Relaxed structures: Fm-3m NaI(110) on Pnma La2TiO5(001)

3 cells of NaI(110) on 2 of La2TiO5(001), with [1-1-2] along [010]; the film is strained by +0.3% and −0.5% in the plane and +0.2% along its normal. The learned potential PET-MAD placed the film on the substrate, for up to three pairs of terminations. DFT then relaxed up to 6 Å on each side of the interface, with the rest of the substrate held and the rest of the film rigid, and the same atoms of each slab alone.

The interface (24 I, 32 La, 24 Na, 80 O and 16 Ti atoms), relaxed in r2SCAN+rVV10:
176
Lattice="7.8388 0 0 0 10.9959 0 0 0 53.76" pbc="T T F"
O 2.942 2.511 7.181
O 6.861 2.511 7.181
La 0.976 3.834 7.406
La 4.895 3.834 7.406
O 2.947 8.784 7.749
O 6.867 8.784 7.749
O 2.945 5.235 8.045
O 6.864 5.235 8.045
Ti 0.974 8.959 8.176
Ti 4.893 8.959 8.176
O 0.979 10.551 8.883
O 4.898 10.551 8.883
La 2.939 1.129 9.086
La 6.858 1.129 9.086
O 0.978 2.503 9.312
O 4.897 2.503 9.312
O 0.983 7.912 9.611
O 4.902 7.912 9.611
La 2.944 6.413 9.913
La 6.863 6.413 9.913
O 0.984 5.174 10.699
O 4.904 5.174 10.699
O 2.937 2.94 10.999
O 6.856 2.94 10.999
Ti 0.994 3.421 10.983
Ti 4.913 3.421 10.983
O 2.939 10.926 11.25
O 6.859 10.926 11.25
La 0.98 9.537 11.673
La 4.899 9.537 11.673
O 2.94 8.006 11.988
O 6.86 8.006 11.988
O 0.98 3.003 12.771
O 4.899 3.003 12.771
La 2.939 1.494 13.077
La 6.859 1.494 13.077
O 0.98 0.092 13.544
O 4.899 0.092 13.544
Ti 2.939 7.625 13.836
Ti 6.859 7.625 13.836
O 0.98 8.112 13.797
O 4.899 8.112 13.797
O 2.939 5.906 14.315
O 6.859 5.906 14.315
La 0.98 4.445 14.822
La 4.899 4.445 14.822
O 2.939 3.089 14.985
O 6.859 3.089 14.985
O 2.939 8.587 15.466
O 6.859 8.587 15.466
La 0.98 9.943 15.628
La 4.899 9.943 15.628
O 2.939 0.408 16.136
O 6.859 0.408 16.136
Ti 2.939 2.127 16.615
Ti 6.859 2.127 16.615
O 0.98 2.614 16.653
O 4.899 2.614 16.653
O 0.98 5.59 16.906
O 4.899 5.59 16.906
La 2.939 6.992 17.374
La 6.859 6.992 17.374
O 0.98 8.501 17.679
O 4.899 8.501 17.679
O 2.939 2.495 18.46
O 6.859 2.495 18.46
La 0.98 4.004 18.766
La 4.899 4.004 18.766
O 2.939 5.406 19.233
O 6.859 5.406 19.233
O 2.939 8.382 19.486
O 6.859 8.382 19.486
Ti 0.98 8.868 19.525
Ti 4.899 8.868 19.525
O 0.98 10.588 20.004
O 4.899 10.588 20.004
La 2.939 1.053 20.511
La 6.859 1.053 20.511
O 0.98 2.409 20.674
O 4.899 2.409 20.674
O 0.98 7.906 21.155
O 4.899 7.906 21.155
La 2.939 6.551 21.317
La 6.859 6.551 21.317
O 0.98 5.09 21.825
O 4.899 5.09 21.825
O 2.939 2.884 22.342
O 6.859 2.884 22.342
Ti 0.98 3.371 22.304
Ti 4.899 3.371 22.304
O 2.939 10.904 22.595
O 6.859 10.904 22.595
La 0.98 9.502 23.063
La 4.899 9.502 23.063
O 2.939 7.993 23.368
O 6.859 7.993 23.368
O 0.975 3.002 24.143
O 4.905 3.004 24.187
La 6.867 1.481 24.44
La 2.938 1.446 24.507
O 4.963 0.099 24.832
O 0.936 0.021 24.915
O 0.982 7.173 25.006
Ti 2.853 7.459 25.145
O 4.902 8.042 25.15
Ti 6.771 7.507 25.164
O 3.205 5.763 25.613
La 0.998 4.785 25.931
O 6.627 5.877 26.037
La 4.851 4.321 26.506
O 7.082 8.705 26.462
O 2.717 3.064 26.571
O 7.012 2.954 26.725
O 2.753 8.561 26.67
La 4.909 9.787 26.883
O 3.061 0.434 26.968
La 0.965 10.162 27.298
O 6.668 0.314 27.808
Ti 2.899 1.904 27.927
O 1.168 5.786 27.915
Ti 6.67 2.023 28.203
O 4.818 2.379 28.266
O 4.655 5.487 28.489
La 6.976 6.891 28.467
O 1.218 1.668 28.631
La 2.987 7.116 28.595
O 5.139 8.312 28.655
O 0.604 8.626 28.922
Na 6.606 9.543 30.162
Na 4.193 4.605 30.598
I 3.773 10.688 30.613
Na 1.34 1.337 30.931
I 6.778 3.087 30.865
I 1.481 6.393 31.346
I 5.364 6.737 32.835
Na 2.738 8.624 33.001
I 0.013 10.385 32.978
Na 5.243 1.159 33.064
I 2.758 3.015 33.133
Na 0.045 4.844 33.389
Na 1.379 1.183 35.346
Na 4.012 4.976 35.26
Na 6.589 8.5 35.263
I 3.989 10.34 35.321
I 6.562 2.991 35.366
I 1.388 6.754 35.439
Na 5.292 1.208 37.609
I 2.679 3.041 37.609
Na 0.066 4.874 37.609
I 5.292 6.706 37.609
Na 2.679 8.539 37.609
I 0.066 10.371 37.609
Na 1.373 1.208 39.87
I 6.598 3.041 39.87
Na 3.985 4.874 39.87
I 1.373 6.706 39.87
Na 6.598 8.539 39.87
I 3.985 10.371 39.87
Na 5.292 1.208 42.131
I 2.679 3.041 42.131
Na 0.066 4.874 42.131
I 5.292 6.706 42.131
Na 2.679 8.539 42.131
I 0.066 10.371 42.131
I 6.604 3.04 44.353
I 1.378 6.705 44.353
I 3.991 10.37 44.353
Na 1.381 1.208 44.485
Na 3.994 4.873 44.485
Na 6.607 8.538 44.485
Na 5.302 1.206 46.42
Na 0.076 4.871 46.42
Na 2.689 8.536 46.42
I 2.688 3.035 46.68
I 5.301 6.7 46.68
I 0.075 10.365 46.68

The strained slab of Fm-3m NaI(110) alone (24 I and 24 Na atoms), relaxed in r2SCAN+rVV10:
48
Lattice="7.8388 0 0 0 10.9959 0 0 0 30.24" pbc="T T F"
I 6.601 3.061 7.183
I 1.376 6.726 7.183
I 3.985 10.389 7.182
Na 1.374 1.228 7.456
Na 3.989 4.896 7.459
Na 6.607 8.557 7.466
Na 5.288 1.231 9.365
Na 0.064 4.896 9.371
Na 2.679 8.564 9.365
I 2.678 3.066 9.533
I 5.288 6.729 9.534
I 0.064 10.399 9.534
I 6.59 3.066 11.728
I 1.362 6.734 11.729
I 3.978 10.392 11.73
Na 1.365 1.232 11.793
Na 3.98 4.9 11.78
Na 6.589 8.567 11.778
Na 5.281 1.238 13.987
I 2.668 3.071 13.987
Na 0.055 4.903 13.987
I 5.281 6.736 13.987
Na 2.668 8.569 13.987
I 0.055 10.401 13.987
Na 1.362 1.238 16.248
I 6.587 3.071 16.248
Na 3.975 4.903 16.248
I 1.362 6.736 16.248
Na 6.587 8.569 16.248
I 3.975 10.401 16.248
Na 5.281 1.238 18.51
I 2.668 3.071 18.51
Na 0.055 4.903 18.51
I 5.281 6.736 18.51
Na 2.668 8.569 18.51
I 0.055 10.401 18.51
I 6.593 3.069 20.732
I 1.367 6.735 20.732
I 3.98 10.4 20.732
Na 1.371 1.238 20.864
Na 3.984 4.903 20.864
Na 6.596 8.568 20.864
Na 5.291 1.235 22.799
Na 0.065 4.9 22.799
Na 2.678 8.566 22.799
I 2.677 3.064 23.058
I 5.29 6.73 23.058
I 0.064 10.395 23.058

The interface (24 I, 32 La, 24 Na, 80 O and 16 Ti atoms), relaxed in r2SCAN+rVV10:
176
Lattice="7.8388 0 0 0 10.9959 0 0 0 56" pbc="T T F"
La 2.944 6.976 7.285
La 6.864 6.976 7.285
O 0.983 8.088 7.372
O 4.902 8.088 7.372
O 2.899 5.631 8.857
O 6.819 5.631 8.857
O 2.946 8.518 9.065
O 6.866 8.518 9.065
Ti 0.978 8.883 9.191
Ti 4.897 8.883 9.191
O 0.981 10.592 9.625
O 4.901 10.592 9.625
La 2.938 1.161 10.214
La 6.858 1.161 10.214
O 0.978 2.38 10.391
O 4.898 2.38 10.391
O 0.983 7.931 10.764
O 4.902 7.931 10.764
La 2.94 6.422 10.981
La 6.859 6.422 10.981
O 0.98 5.184 11.762
O 4.899 5.184 11.762
O 2.939 2.945 12.005
O 6.858 2.945 12.005
Ti 0.984 3.417 11.956
Ti 4.904 3.417 11.956
O 2.939 10.953 12.183
O 6.858 10.953 12.183
La 0.98 9.495 12.692
La 4.899 9.495 12.692
O 2.94 8.036 13.014
O 6.859 8.036 13.014
O 0.98 3.003 13.78
O 4.899 3.003 13.78
La 2.939 1.494 14.086
La 6.859 1.494 14.086
O 0.98 0.092 14.553
O 4.899 0.092 14.553
Ti 2.939 7.625 14.845
Ti 6.859 7.625 14.845
O 0.98 8.112 14.806
O 4.899 8.112 14.806
O 2.939 5.906 15.324
O 6.859 5.906 15.324
La 0.98 4.445 15.831
La 4.899 4.445 15.831
O 2.939 3.089 15.994
O 6.859 3.089 15.994
O 2.939 8.587 16.475
O 6.859 8.587 16.475
La 0.98 9.943 16.637
La 4.899 9.943 16.637
O 2.939 0.408 17.145
O 6.859 0.408 17.145
Ti 2.939 2.127 17.624
Ti 6.859 2.127 17.624
O 0.98 2.614 17.662
O 4.899 2.614 17.662
O 0.98 5.59 17.915
O 4.899 5.59 17.915
La 2.939 6.992 18.383
La 6.859 6.992 18.383
O 0.98 8.501 18.688
O 4.899 8.501 18.688
O 2.939 2.495 19.469
O 6.859 2.495 19.469
La 0.98 4.004 19.775
La 4.899 4.004 19.775
O 2.939 5.406 20.242
O 6.859 5.406 20.242
O 2.939 8.382 20.495
O 6.859 8.382 20.495
Ti 0.98 8.868 20.534
Ti 4.899 8.868 20.534
O 0.98 10.588 21.013
O 4.899 10.588 21.013
La 2.939 1.053 21.52
La 6.859 1.053 21.52
O 0.98 2.409 21.683
O 4.899 2.409 21.683
O 0.98 7.906 22.164
O 4.899 7.906 22.164
La 2.939 6.551 22.326
La 6.859 6.551 22.326
O 0.98 5.09 22.834
O 4.899 5.09 22.834
Ti 0.98 3.371 23.313
Ti 4.899 3.371 23.313
O 2.939 2.884 23.351
O 6.859 2.884 23.351
O 2.939 10.904 23.604
O 6.859 10.904 23.604
La 0.98 9.502 24.072
La 4.899 9.502 24.072
O 2.939 7.993 24.377
O 6.859 7.993 24.377
O 4.897 2.957 25.131
O 0.982 3.021 25.169
La 2.956 1.51 25.466
La 6.842 1.495 25.474
O 0.999 0.113 25.939
O 4.887 0.055 25.964
Ti 2.922 7.62 26.224
Ti 6.873 7.629 26.233
O 4.904 8.051 26.185
O 0.987 8.158 26.158
O 2.841 5.862 26.476
O 6.947 5.875 26.513
La 0.97 4.423 27.087
La 4.89 4.601 27.122
O 2.907 3.117 27.345
O 6.875 3.123 27.29
O 2.938 8.662 27.802
O 6.883 8.675 27.801
La 1.005 9.947 27.912
La 4.904 9.878 27.949
O 6.905 0.458 28.42
O 2.96 0.475 28.655
Ti 6.87 2.16 28.924
O 4.953 2.607 28.887
Ti 3.099 2.24 28.999
O 0.901 2.825 29.103
O 4.815 5.476 29.144
O 3.092 2.881 30.737
O 6.696 2.386 30.805
La 5.154 4.366 30.889
La 0.874 3.436 31.391
O 7.319 5.096 31.473
Na 5.83 0.893 32.13
I 5.622 8.84 32.565
Na 7.83 6.626 32.939
I 2.969 5.271 33.381
I 0.776 0.91 33.505
Na 3.11 10.059 33.611
I 4.549 1.217 35.303
Na 1.887 3.099 35.536
I 7.024 4.854 35.451
Na 4.471 6.673 35.604
I 1.722 8.423 35.64
Na 7.023 10.293 35.569
Na 5.78 3.019 37.695
Na 3.127 10.398 37.738
I 0.536 1.201 37.785
I 3.162 4.822 37.817
Na 0.482 6.578 37.787
I 5.714 8.53 37.758
I 4.44 1.177 40.043
Na 1.827 3.01 40.043
I 7.053 4.843 40.043
Na 4.44 6.675 40.043
I 1.827 8.508 40.043
Na 7.053 10.34 40.043
I 0.52 1.177 42.304
Na 5.746 3.01 42.304
I 3.133 4.843 42.304
Na 0.52 6.675 42.304
I 5.746 8.508 42.304
Na 3.133 10.34 42.304
I 4.44 1.177 44.565
Na 1.827 3.01 44.565
I 7.053 4.843 44.565
Na 4.44 6.675 44.565
I 1.827 8.508 44.565
Na 7.053 10.34 44.565
I 0.526 1.176 46.787
I 3.139 4.841 46.787
I 5.751 8.507 46.787
Na 5.755 3.009 46.919
Na 0.529 6.675 46.919
Na 3.142 10.34 46.919
Na 1.837 3.007 48.855
Na 4.45 6.673 48.855
Na 7.063 10.338 48.855
I 4.449 1.171 49.114
I 7.061 4.836 49.114
I 1.836 8.502 49.114

The interface (24 I, 32 La, 24 Na, 80 O and 16 Ti atoms), relaxed in r2SCAN+rVV10:
176
Lattice="7.8388 0 0 0 10.9959 0 0 0 56" pbc="T T F"
La 2.939 7.465 6.654
La 6.859 7.465 6.654
O 0.976 6.422 6.995
O 4.895 6.422 6.995
O 0.981 9.132 7.157
O 4.9 9.132 7.157
O 2.94 8.225 8.885
O 6.86 8.225 8.885
Ti 0.977 8.872 8.921
Ti 4.897 8.872 8.921
O 0.979 10.458 9.749
O 4.899 10.458 9.749
La 2.939 1.049 9.962
La 6.858 1.049 9.962
O 0.979 2.314 10.071
O 4.898 2.314 10.071
O 0.981 7.804 10.601
O 4.9 7.804 10.601
La 2.941 6.545 10.777
La 6.86 6.545 10.777
O 0.983 5.094 11.334
O 4.902 5.094 11.334
Ti 0.985 3.352 11.636
Ti 4.905 3.352 11.636
O 2.938 2.851 11.705
O 6.858 2.851 11.705
O 2.939 10.923 11.962
O 6.858 10.923 11.962
La 0.98 9.512 12.359
La 4.899 9.512 12.359
O 2.939 7.957 12.7
O 6.859 7.957 12.7
O 0.98 3.003 13.495
O 4.899 3.003 13.495
La 2.939 1.494 13.801
La 6.859 1.494 13.801
O 0.98 0.092 14.268
O 4.899 0.092 14.268
O 0.98 8.112 14.522
O 4.899 8.112 14.522
Ti 2.939 7.625 14.56
Ti 6.859 7.625 14.56
O 2.939 5.906 15.039
O 6.859 5.906 15.039
La 0.98 4.445 15.547
La 4.899 4.445 15.547
O 2.939 3.089 15.709
O 6.859 3.089 15.709
O 2.939 8.587 16.19
O 6.859 8.587 16.19
La 0.98 9.943 16.352
La 4.899 9.943 16.352
O 2.939 0.408 16.86
O 6.859 0.408 16.86
Ti 2.939 2.127 17.339
Ti 6.859 2.127 17.339
O 0.98 2.614 17.377
O 4.899 2.614 17.377
O 0.98 5.59 17.631
O 4.899 5.59 17.631
La 2.939 6.992 18.098
La 6.859 6.992 18.098
O 0.98 8.501 18.404
O 4.899 8.501 18.404
O 2.939 2.495 19.184
O 6.859 2.495 19.184
La 0.98 4.004 19.49
La 4.899 4.004 19.49
O 2.939 5.406 19.957
O 6.859 5.406 19.957
O 2.939 8.382 20.211
O 6.859 8.382 20.211
Ti 0.98 8.868 20.249
Ti 4.899 8.868 20.249
O 0.98 10.588 20.728
O 4.899 10.588 20.728
La 2.939 1.053 21.236
La 6.859 1.053 21.236
O 0.98 2.409 21.398
O 4.899 2.409 21.398
O 0.98 7.906 21.879
O 4.899 7.906 21.879
La 2.939 6.551 22.041
La 6.859 6.551 22.041
O 0.98 5.09 22.549
O 4.899 5.09 22.549
Ti 0.98 3.371 23.028
Ti 4.899 3.371 23.028
O 2.939 2.884 23.066
O 6.859 2.884 23.066
O 2.939 10.904 23.32
O 6.859 10.904 23.32
La 0.98 9.502 23.787
La 4.899 9.502 23.787
O 2.939 7.993 24.093
O 6.859 7.993 24.093
O 0.988 3.034 24.89
O 4.896 3.046 24.891
La 2.941 1.484 25.186
La 6.858 1.479 25.254
O 0.985 0.08 25.601
O 4.888 0.088 25.605
O 0.971 8.122 25.906
O 4.901 8.137 25.898
Ti 6.858 7.647 25.954
Ti 2.946 7.653 25.98
O 6.856 5.893 26.276
O 2.952 5.915 26.388
La 0.953 4.45 26.768
La 4.949 4.445 26.823
O 2.972 3.198 26.999
O 6.851 3.181 26.974
O 2.941 8.695 27.536
O 6.845 8.673 27.542
La 0.944 9.97 27.605
La 4.918 9.99 27.601
O 2.901 0.491 27.834
O 6.866 0.607 27.853
Ti 2.92 2.104 28.57
O 1.043 2.794 28.643
O 4.839 2.575 28.735
Ti 6.833 2.255 28.75
O 6.774 4.133 29.749
O 2.847 2.076 30.405
O 7.037 1.729 30.526
La 0.899 3.422 30.895
La 4.858 3.209 31.071
O 3.027 4.316 31.933
Na 3.62 6.142 33.051
I 1.823 8.563 33.356
I 6.971 4.793 33.499
I 4.67 1.053 33.637
Na 7.224 10.359 33.612
Na 2.461 3.163 33.874
I 0.725 1.263 35.721
Na 0.581 6.759 35.709
Na 3.203 10.21 35.723
I 5.849 8.522 35.755
Na 5.889 3.022 35.865
I 3.277 5.013 35.994
Na 7.156 10.37 38.018
I 4.554 1.195 38.063
Na 1.952 3.047 38.114
I 7.19 4.888 38.069
Na 4.612 6.795 38.128
I 1.919 8.558 38.076
I 0.646 1.224 40.347
Na 5.872 3.056 40.347
I 3.259 4.889 40.347
Na 0.646 6.722 40.347
I 5.872 8.554 40.347
Na 3.259 10.387 40.347
I 4.565 1.224 42.609
Na 1.952 3.056 42.609
I 7.178 4.889 42.609
Na 4.565 6.722 42.609
I 1.952 8.554 42.609
Na 7.178 10.387 42.609
I 0.646 1.224 44.87
Na 5.872 3.056 44.87
I 3.259 4.889 44.87
Na 0.646 6.722 44.87
I 5.872 8.554 44.87
Na 3.259 10.387 44.87
I 4.57 1.222 47.092
I 7.183 4.888 47.092
I 1.957 8.553 47.092
Na 1.961 3.056 47.224
Na 4.574 6.721 47.224
Na 7.187 10.386 47.224
Na 5.881 3.054 49.159
Na 0.655 6.719 49.159
Na 3.268 10.384 49.159
I 0.654 1.217 49.419
I 3.267 4.883 49.419
I 5.88 8.548 49.419
